Relaxed structures from a DFT study of the asymmetric 90° grain boundary (-7 -4 5)/(1 -2 1) in θ-CuAl2

They can include metastable forms and reference structures, such as a clean host or a free molecule. Learned potentials proposed many of the starting structures, and made any amorphous part.

A form of the boundary (212 Al and 106 Cu atoms), relaxed in r2SCAN:
318
Lattice="9.7691 0 -0.0001 -2.8022 15.0747 -0.0074 -2.7412 -6.3685 31.1775" pbc="T T T"
Al 2.892 8.809 0.171
Cu -1.31 12.252 0.15
Al 7.199 6.915 0.277
Al 2.912 11.91 0.317
Cu 1.621 6.57 0.418
Al 7.232 10.024 0.435
Cu 4.586 0.891 0.741
Al 6.001 12.566 0.77
Al 8.805 0.551 0.902
Al 0.568 10.681 0.857
Cu 4.778 10.337 1.042
Al 0.586 13.727 1.034
Al 2.125 1.215 1.319
Cu 7.697 4.635 1.327
Al 2.139 4.291 1.452
Al 3.652 14.389 1.485
Al 6.473 2.397 1.6
Cu -1.877 14.058 1.631
Al 5.237 4.935 1.878
Cu 1.074 8.401 1.884
Al -0.204 3.063 2.038
Al 5.273 8.062 2.077
Cu 4.009 2.693 2.205
Al -0.182 6.169 2.166
Al -1.379 8.716 2.487
Cu 4.196 12.124 2.541
Al 2.932 6.804 2.581
Al -1.333 11.82 2.696
Cu 7.128 6.481 2.766
Al 3 9.846 2.81
Cu 0.337 0.796 3.094
Al 1.733 12.477 3.14
Al 6.079 10.571 3.248
Al 4.538 0.434 3.285
Cu 0.527 10.24 3.343
Al 6.103 13.624 3.416
Cu 3.421 4.532 3.617
Al 7.633 1.083 3.668
Al 7.624 4.224 3.84
Al 2.2 -0.793 3.895
Al 2.208 2.274 3.973
Cu 3.617 13.942 4.014
Al 0.971 4.85 4.2
Cu 6.567 8.328 4.225
Al 5.296 2.945 4.391
Al 1.034 7.933 4.393
Cu -0.268 2.645 4.545
Al 5.321 6.054 4.454
Al -1.284 6.722 4.925
Al 4.155 8.614 4.977
Al -1.353 9.886 5.009
Al 4.275 11.785 5.039
Cu -0.021 12.057 4.955
Cu 2.857 6.397 5.061
Cu 5.84 0.695 5.473
Al 1.774 10.368 5.453
Al 0.269 0.303 5.555
Al -2.521 12.407 5.573
Cu 6.051 10.174 5.875
Al 1.873 13.579 5.864
Al 3.382 0.959 6.044
Cu -0.854 4.493 6.036
Al 3.386 4.091 6.051
Al 7.718 -0.83 6.242
Al 7.658 2.25 6.187
Cu 2.146 -1.204 6.578
Al 6.533 4.762 6.595
Al 6.753 7.911 6.633
Al 0.951 2.71 6.691
Al 1.033 5.978 6.742
Cu 2.348 8.127 6.753
Cu 5.211 2.601 6.9
Cu 4.62 6.348 6.857
Cu 3.681 10.373 6.881
Al -0.193 8.66 7.024
Al 0.443 11.751 7.418
Cu 5.527 12.079 7.498
Cu -1.32 6.426 7.57
Al 5.895 0.336 8.017
Cu 2.169 4.228 8.144
Al 4.556 8.422 8.073
Al 0.983 0.274 8.188
Al 3.081 12.51 8.23
Al 6.764 10.073 8.369
Al -1.921 12.547 8.463
Al 3.381 2 8.565
Al -0.416 4.423 8.63
Al 1.932 9.835 8.616
Al 8.317 1.864 8.676
Al 4.617 4.408 8.673
Al 3.521 -0.947 8.799
Al 2.887 6.421 8.794
Al 6.304 6.402 8.857
Al 8.223 -0.943 8.989
Cu 0.685 7.46 9.01
Cu -0.542 10.238 9.059
Cu 0.972 2.479 9.249
Cu 4.327 10.487 9.226
Cu 5.965 2.504 9.25
Al -1.645 8.169 9.68
Cu 4.667 0.734 10.299
Cu 3.212 8.432 10.286
Cu -0.193 0.745 10.429
Al 0.72 11.845 10.464
Al 2.245 4.175 10.623
Al 7.062 4.231 10.57
Al 5.711 11.835 10.624
Al 5.905 -1.453 10.752
Al 5.648 8.89 10.802
Al 1.002 -1.416 10.865
Al -0.439 6.029 10.853
Al 2.233 1.185 11.014
Al 4.485 6.232 10.989
Al 0.735 8.916 11.048
Al 7.066 1.187 11.052
Al -1.715 10.699 11.245
Al -0.347 3.107 11.321
Al 4.591 3.097 11.312
Cu 1.982 6.634 11.322
Cu 6.935 6.693 11.315
Al 3.054 10.749 11.322
Cu 3.454 -0.955 11.445
Cu 8.308 -0.939 11.522
Cu 0.893 4.892 12.642
Cu 5.771 4.917 12.67
Cu 4.344 12.433 12.708
Cu -0.531 12.461 12.685
Al 3.257 8.335 12.837
Al -1.631 8.363 12.779
Al 4.69 0.784 12.885
Al -0.187 0.771 12.952
Al 2.158 2.729 13.233
Al 7.042 2.766 13.227
Al 5.613 10.25 13.165
Al 0.734 10.351 13.239
Al -0.177 -2.226 13.327
Al 4.722 -2.193 13.286
Al -1.58 5.334 13.277
Al 3.299 5.314 13.294
Al 2.187 -0.294 13.646
Al 0.734 7.243 13.563
Al 5.651 7.259 13.557
Al 7.045 -0.291 13.653
Cu 4.596 3.156 13.846
Cu -1.716 10.705 13.808
Cu 3.178 10.701 13.846
Cu -0.284 3.168 13.859
Cu -1.472 1.443 15.034
Cu 3.43 1.429 15.027
Cu -2.89 8.967 14.959
Cu 1.983 8.96 14.952
Al 2.338 -2.637 15.223
Al 7.217 -2.636 15.243
Al 0.941 4.911 15.209
Al 5.82 4.901 15.205
Al -1.626 6.816 15.505
Al 3.244 6.822 15.512
Al -0.203 -0.697 15.56
Al 4.682 -0.715 15.567
Al -0.457 9.406 15.607
Al 4.428 9.388 15.614
Al 0.981 1.869 15.662
Al 5.851 1.875 15.669
Al -2.992 11.327 15.931
Al -1.595 3.79 15.969
Al 3.285 3.78 15.965
Al 1.887 11.328 15.951
Cu 5.697 7.248 16.141
Cu 0.795 7.262 16.148
Cu 2.242 -0.269 16.222
Cu 7.115 -0.276 16.215
Cu 1.047 -2.01 17.329
Cu -0.37 5.535 17.328
Cu 4.509 5.523 17.315
Cu 5.941 -2.014 17.366
Al -2.819 8.982 17.521
Al 2.038 8.985 17.528
Al -1.426 1.432 17.617
Al 3.491 1.448 17.612
Al 4.402 10.917 17.847
Al 3.491 -1.66 17.935
Al 0.927 3.377 17.88
Al 5.805 3.357 17.897
Al -2.817 5.925 17.948
Al 2.068 5.962 17.941
Al -0.496 10.884 17.889
Al -1.388 -1.559 18.009
Al 4.412 7.92 18.222
Al 0.968 0.356 18.337
Al -0.465 7.907 18.289
Al 5.856 0.328 18.395
Cu 4.756 -3.77 18.489
Cu -0.118 -3.742 18.467
Cu -1.546 3.774 18.504
Cu 3.332 3.798 18.532
Cu -4.083 9.63 19.653
Cu 0.771 9.646 19.729
Al 1.172 -2.058 19.852
Al 5.941 -2.008 19.93
Cu -2.71 1.998 19.859
Cu 2.243 2.057 19.853
Al -0.365 5.594 19.863
Al 4.573 5.584 19.853
Al 3.49 -0.225 20.126
Al -2.841 7.504 20.122
Al -0.26 2.459 20.186
Al 1.992 7.506 20.161
Al 4.664 2.661 20.321
Al 3.223 10.106 20.309
Al -1.423 -0.199 20.372
Al -1.679 10.144 20.422
Al -1.486 -3.144 20.55
Al -2.837 4.46 20.604
Al 1.981 4.516 20.552
Al 3.505 -3.154 20.71
Cu 4.418 7.946 20.745
Cu 1.013 0.259 20.888
Cu -0.442 7.957 20.876
Al 5.871 0.522 21.495
Cu -0.102 -1.796 21.949
Cu -1.74 6.187 21.924
Cu 3.253 6.212 21.925
Cu 4.767 -1.547 22.115
Cu 3.54 1.231 22.164
Al -3.998 9.634 22.186
Al -2.078 2.289 22.317
Al 1.338 2.27 22.38
Al 0.704 9.638 22.376
Al -0.391 4.283 22.502
Al 4.641 4.268 22.544
Al -4.092 6.827 22.498
Al 2.293 -1.144 22.558
Al 0.845 6.691 22.609
Al 6.146 -3.856 22.712
Al -2.539 -1.382 22.805
Al 1.144 -3.819 22.944
Cu 2.056 4.463 23.031
Al 3.242 8.417 22.986
Al -0.33 0.269 23.101
Al -1.669 8.355 23.157
Cu 5.545 2.265 23.605
Cu -1.302 -3.388 23.676
Al 3.782 -3.06 23.756
Al 4.418 0.031 24.15
Cu 0.545 -1.682 24.293
Cu -0.395 2.343 24.317
Cu -0.986 6.09 24.275
Cu 1.878 0.564 24.422
Al 3.192 2.713 24.432
Al -2.528 0.78 24.541
Al 3.274 5.981 24.483
Al -2.307 3.929 24.58
Cu 2.079 9.895 24.596
Al -3.493 9.521 24.933
Al -3.432 6.441 24.987
Cu 5.079 4.198 25.139
Al 0.84 4.6 25.124
Al 0.843 7.732 25.13
Al 2.353 -4.888 25.311
Cu -1.826 -1.483 25.3
Al 6.746 -3.716 25.601
Al 3.956 8.388 25.619
Al 2.451 -1.677 25.722
Cu -1.615 7.996 25.702
Al -0.049 -3.094 26.136
Cu 1.368 2.294 26.114
Cu 4.246 -3.366 26.22
Al 5.578 -1.195 26.166
Al 0.07 0.077 26.197
Al 5.51 1.969 26.249
Cu 4.494 6.046 26.629
Al -1.095 2.637 26.721
Al 3.191 0.758 26.782
Al -1.071 5.746 26.783
Cu -2.342 0.363 26.949
Al 3.255 3.841 26.974
Cu 0.608 -5.251 27.161
Al 2.018 6.417 27.201
Al -3.398 4.467 27.334
Al 2.026 9.484 27.279
Al -3.408 7.608 27.507
Cu 0.804 4.159 27.557
Al -1.877 -4.933 27.758
Cu 3.699 -1.549 27.832
Al -1.853 -1.88 27.926
Al -0.312 8.257 27.89
Al 2.493 -3.786 28.034
Cu 3.889 7.895 28.08
Al 1.225 -1.156 28.364
Cu -2.902 2.21 28.408
Al 5.559 -3.129 28.479
Cu 0.029 -3.433 28.633
Al 1.293 1.886 28.593
Al 5.604 -0.025 28.687
Al 4.407 2.522 29.008
Cu 0.217 5.998 28.97
Al -1.048 0.629 29.098
Al 4.43 5.628 29.136
Cu 3.152 0.29 29.29
Al -1.012 3.756 29.296
Cu 6.103 -5.367 29.543
Al -2.248 6.294 29.574
Al 0.573 -5.698 29.689
Al 2.086 4.4 29.722
Cu -3.472 4.056 29.847
Al 2.1 7.476 29.855
Al 3.639 -5.036 30.14
Cu -0.552 -1.646 30.132
Al 3.657 -1.99 30.317
Al -4.58 8.14 30.273
Al -1.775 -3.875 30.404
Cu -0.36 7.8 30.434
Al -3.007 -1.334 30.74
Cu 2.604 2.121 30.756
Al 1.313 -3.219 30.857
Al -2.974 1.776 30.897
Cu 5.535 -3.561 31.024
Al 1.333 -0.118 31.003

A form of the boundary (212 Al and 106 Cu atoms), relaxed in r2SCAN:
318
Lattice="9.7691 0 0.0012 -2.8022 15.0747 -0.0093 -2.5776 -6.3741 31.2584" pbc="T T T"
Al 2.898 8.81 0.184
Cu -1.306 12.262 0.15
Al 7.2 6.915 0.27
Al 2.916 11.922 0.327
Cu 1.611 6.562 0.413
Al 7.235 10.039 0.443
Cu 4.587 0.883 0.745
Al 6.003 12.58 0.78
Al 8.81 0.543 0.903
Al 0.572 10.69 0.869
Cu 4.779 10.355 1.049
Al 0.596 13.716 1.051
Al 2.122 1.205 1.322
Cu 7.688 4.63 1.315
Al 2.128 4.272 1.434
Al 3.653 14.387 1.5
Al 6.479 2.38 1.605
Cu -1.867 14.054 1.645
Al 5.225 4.915 1.847
Cu 1.068 8.407 1.885
Al -0.199 3.041 2.037
Al 5.268 8.087 2.06
Cu 4.006 2.676 2.204
Al -0.204 6.177 2.155
Al 2.911 6.809 2.544
Al -1.381 8.733 2.506
Cu 4.203 12.136 2.56
Cu 7.111 6.49 2.744
Al -1.319 11.817 2.713
Al 3.003 9.861 2.818
Cu 0.345 0.779 3.115
Al 1.74 12.479 3.176
Al 4.538 0.414 3.305
Al 6.095 10.59 3.259
Cu 0.527 10.244 3.361
Al 6.121 13.608 3.44
Cu 3.395 4.519 3.589
Al 7.642 1.065 3.676
Al 7.637 4.195 3.78
Al -0.594 14.262 3.915
Al 2.214 2.257 3.989
Cu 3.629 13.938 4.051
Al 0.935 4.824 4.174
Cu 6.557 8.355 4.218
Al 5.165 6.211 4.284
Al 5.279 2.911 4.378
Al 0.989 7.943 4.385
Cu -0.262 2.621 4.566
Al -1.32 6.71 4.902
Cu 2.781 6.394 4.996
Al 4.138 8.661 4.999
Cu -0.004 12.034 5.004
Al -1.283 9.805 5.11
Al 4.305 11.775 5.065
Cu 5.852 0.694 5.506
Al 1.803 10.349 5.464
Al 0.291 0.298 5.59
Al -2.489 12.386 5.603
Cu 6.09 10.168 5.904
Al 1.886 13.581 5.903
Al 3.394 4.096 6.032
Cu -0.905 4.454 6.027
Al 3.394 0.966 6.089
Al 7.68 2.206 6.212
Al 6.34 4.857 6.161
Al 7.742 -0.843 6.272
Cu 2.17 -1.22 6.616
Al 6.683 7.868 6.617
Al 0.995 2.731 6.718
Al 0.992 5.981 6.68
Cu 2.356 8.099 6.735
Cu 4.469 6.376 6.822
Cu 5.252 2.627 6.924
Cu 3.704 10.37 6.923
Al -0.115 8.515 7.16
Cu -1.383 6.347 7.493
Al 0.497 11.719 7.465
Cu 5.571 12.068 7.542
Al 5.924 0.323 8.054
Cu 7.296 4.031 8.117
Cu 2.195 4.331 8.138
Al 1.042 0.294 8.215
Al 4.519 8.363 8.151
Al 3.117 12.488 8.284
Al 6.814 10.024 8.391
Al -1.871 12.513 8.506
Al 3.42 2.035 8.595
Al 1.996 9.738 8.648
Al -1.364 1.927 8.75
Al 4.592 4.469 8.655
Al 3.554 -0.971 8.832
Al -0.192 4.603 8.829
Al 6.329 6.352 8.845
Al 2.507 6.614 8.898
Al 8.272 -0.926 9.017
Cu -0.473 10.155 9.085
Cu 1.06 2.503 9.28
Cu 5.929 2.486 9.332
Cu 4.395 10.473 9.26
Al -1.504 8.02 9.586
Cu 4.705 0.718 10.327
Cu 3.319 8.44 10.379
Cu -0.13 0.751 10.452
Al 0.777 11.812 10.475
Al 2.284 4.246 10.638
Al 5.788 11.829 10.645
Al 7.186 4.201 10.652
Al 5.969 -1.463 10.797
Al 5.777 8.865 10.817
Al 1.066 -1.424 10.892
Al 4.558 6.199 10.935
Al 2.291 1.184 11.044
Al -0.275 6.125 11.017
Al 0.806 8.793 10.965
Al 7.115 1.164 11.093
Cu 7.023 6.688 11.343
Al -1.639 10.666 11.262
Al -0.228 3.118 11.386
Al 4.625 3.126 11.352
Al 3.113 10.744 11.363
Cu 3.513 -0.972 11.473
Cu 2.131 6.64 11.47
Cu 8.38 -0.943 11.553
Cu 1.008 4.886 12.746
Cu 5.864 4.924 12.687
Cu -0.456 12.433 12.709
Cu 4.419 12.421 12.738
Al -1.548 8.348 12.821
Al 4.752 0.777 12.908
Al 3.372 8.343 12.915
Al -0.106 0.768 12.983
Al 5.692 10.237 13.196
Al 0.809 10.276 13.19
Al 4.784 -2.219 13.318
Al 2.247 2.727 13.263
Al 7.126 2.759 13.27
Al -1.489 5.328 13.328
Al 3.42 5.324 13.339
Al -0.102 -2.241 13.356
Al 0.821 7.243 13.632
Al 5.755 7.254 13.597
Al 2.262 -0.31 13.671
Al 7.114 -0.3 13.683
Cu -1.63 10.691 13.84
Cu -0.203 3.158 13.905
Cu 4.687 3.154 13.871
Cu 3.246 10.7 13.888
Cu 3.51 1.419 15.048
Cu -2.8 8.968 15.007
Cu 2.063 8.965 15.005
Cu -1.395 1.429 15.067
Al 5.909 4.905 15.236
Al 2.425 -2.65 15.254
Al 7.299 -2.645 15.281
Al 1.019 4.901 15.282
Al -0.123 -0.715 15.597
Al 4.759 -0.731 15.606
Al -1.538 6.815 15.552
Al 3.336 6.829 15.568
Al -0.37 9.431 15.645
Al 1.053 1.872 15.683
Al 5.927 1.886 15.698
Al 4.513 9.415 15.653
Al -1.52 3.796 16.015
Al 3.371 3.8 15.968
Al -2.91 11.346 15.969
Al 1.964 11.351 15.997
Cu 2.326 -0.265 16.246
Cu 7.189 -0.267 16.243
Cu 0.879 7.281 16.203
Cu 5.784 7.272 16.184
Cu 4.593 5.542 17.345
Cu 1.144 -2 17.362
Cu 6.019 -1.99 17.41
Cu -0.297 5.547 17.379
Al 3.568 1.457 17.618
Al -2.725 9 17.567
Al 2.127 9.011 17.579
Al -1.366 1.446 17.653
Al 0.969 3.376 17.911
Al 5.878 3.373 17.923
Al -0.395 10.919 17.932
Al 4.491 10.941 17.894
Al -2.737 5.942 17.981
Al 2.142 5.973 17.987
Al 3.58 -1.576 18.06
Al -1.303 -1.536 18.055
Al 1.017 0.358 18.336
Al -0.362 7.923 18.342
Al 4.495 7.933 18.267
Al 5.937 0.353 18.429
Cu -0.03 -3.72 18.513
Cu 4.845 -3.732 18.541
Cu 3.381 3.815 18.504
Cu -1.475 3.777 18.563
Cu -3.991 9.644 19.697
Cu 2.259 2.06 19.781
Cu 0.877 9.673 19.778
Al 1.277 -2.044 19.888
Cu -2.634 2.012 19.908
Al -0.236 5.575 19.898
Al 4.618 5.583 19.865
Al 6.028 -1.965 19.988
Al 4.664 2.575 20.234
Al -2.726 7.537 20.157
Al 2.098 7.517 20.206
Al 3.584 -0.092 20.285
Al -0.169 2.502 20.315
Al -1.387 -0.164 20.434
Al 3.324 10.124 20.359
Al -1.58 10.163 20.454
Al -1.399 -3.129 20.606
Al -2.797 4.5 20.598
Al 2.105 4.454 20.613
Al 3.612 -3.111 20.776
Cu 4.519 7.95 20.798
Cu 1.07 0.261 20.871
Cu -0.316 7.983 20.923
Al 5.893 0.681 21.664
Cu -1.539 6.215 21.918
Cu -0.005 -1.773 21.991
Cu 3.33 6.197 21.97
Cu 4.862 -1.455 22.165
Al -3.883 9.626 22.233
Al 1.882 2.087 22.352
Al -1.94 2.348 22.405
Al 4.582 4.097 22.422
Al 0.835 9.671 22.418
Al 5.754 6.774 22.5
Al 2.393 -1.038 22.603
Al -0.203 4.232 22.595
Al 6.261 -3.812 22.744
Al 0.97 6.666 22.656
Al -2.424 -1.324 22.859
Al 1.272 -3.788 22.966
Al 3.347 8.406 23.035
Al -0.129 0.338 23.099
Cu 2.194 4.369 23.112
Cu -2.907 4.669 23.134
Al -1.535 8.378 23.196
Cu -1.182 -3.367 23.708
Al 3.892 -3.018 23.785
Cu 5.773 2.354 23.757
Al 4.505 0.185 24.09
Cu 0.685 -1.669 24.327
Cu -0.863 6.074 24.327
Cu -0.08 2.325 24.429
Cu 2.033 0.602 24.515
Al 3.395 5.97 24.532
Al -2.294 0.832 24.633
Al 3.397 2.719 24.57
Cu 2.219 9.921 24.634
Al -3.291 6.495 25.038
Al -3.352 9.544 24.978
Al -1.951 3.844 25.09
Cu 5.294 4.247 25.223
Al 0.995 4.605 25.219
Al 0.996 7.735 25.162
Al 2.503 -4.881 25.347
Cu -1.701 -1.467 25.346
Al 6.878 -3.685 25.647
Cu -1.463 8.006 25.744
Al 4.098 8.402 25.661
Al 2.586 -1.648 25.787
Al 5.672 -1.104 26.14
Cu 4.393 -3.334 26.247
Al 0.084 -3.074 26.185
Al 0.252 0.039 26.251
Al 5.709 1.99 26.348
Cu 1.609 2.306 26.254
Cu 4.651 6.08 26.685
Al 3.4 0.758 26.865
Al -0.89 5.79 26.872
Cu -2.168 0.345 27.033
Al -0.776 2.489 26.966
Al 3.455 3.877 27.076
Cu 0.76 -5.238 27.199
Al 4.983 -5.562 27.335
Al 2.175 6.443 27.261
Al -3.248 4.505 27.471
Al -3.253 7.635 27.574
Cu 0.995 4.182 27.661
Al -1.732 -4.907 27.81
Cu 3.862 -1.544 27.889
Al -0.149 8.286 27.946
Al -1.706 -1.889 27.991
Al 2.649 -3.779 28.074
Cu 4.045 7.921 28.136
Al 1.387 -1.161 28.432
Al 5.708 -3.117 28.537
Cu -2.722 2.21 28.506
Cu 0.186 -3.435 28.69
Al 5.77 -0.032 28.745
Al 1.478 1.892 28.707
Cu 0.384 6.025 29.046
Al 4.593 2.524 29.095
Al -0.878 0.613 29.19
Al 4.589 5.659 29.213
Cu 3.321 0.294 29.366
Al -0.836 3.786 29.404
Cu 6.256 -5.353 29.605
Al -2.09 6.321 29.645
Al 0.736 -5.687 29.751
Al 2.262 4.428 29.816
Cu -3.298 4.071 29.935
Al 2.268 7.495 29.928
Al 3.793 -5.016 30.2
Cu -0.39 -1.654 30.201
Al -4.421 8.158 30.348
Al 3.817 -1.989 30.381
Al -1.613 -3.879 30.47
Cu -0.198 7.818 30.505
Al -2.845 -1.338 30.808
Cu 2.779 2.139 30.837
Al 1.473 -3.221 30.923
Al -2.811 1.786 30.98
Cu 5.696 -3.562 31.1
Al 1.491 -0.11 31.066
